Relaxed point defects in SmLu2Pd2 (R-3)

Each is one defect in a periodic cell, named by the atoms that it adds and removes. Nearby atoms may have rearranged, and its site needn't be the most stable one. Unless it was free, the lattice is the bulk crystal's, which may come from another functional.

One interstitial H atom (HLu6Pd6Sm3), relaxed in r2SCAN with the lattice free:
16
Lattice="4.3663 2.5209 -10.6834 -4.3663 2.5209 -10.6834 0 0 16.025" pbc="T T T"
Sm -0.004 5.03 -17.951
Lu 1.087 3.318 -11.894
H -0.004 5.03 -11.105
Pd 1.854 2.873 -9.073
Sm -0.004 5.03 -8.796
Pd -1.579 3.011 -6.914
Lu 0.933 1.789 -6.552
Sm -0.004 5.03 -5.339
Lu -2.328 2.614 -4.136
Pd 0.935 2.676 -3.731
Pd -0.965 2.362 -1.573
Lu 2.334 2.42 -1.21
Lu -0.934 3.209 1.206
Pd 1.565 1.979 1.61
Pd -1.834 2.155 3.769
Lu -1.116 1.704 6.547
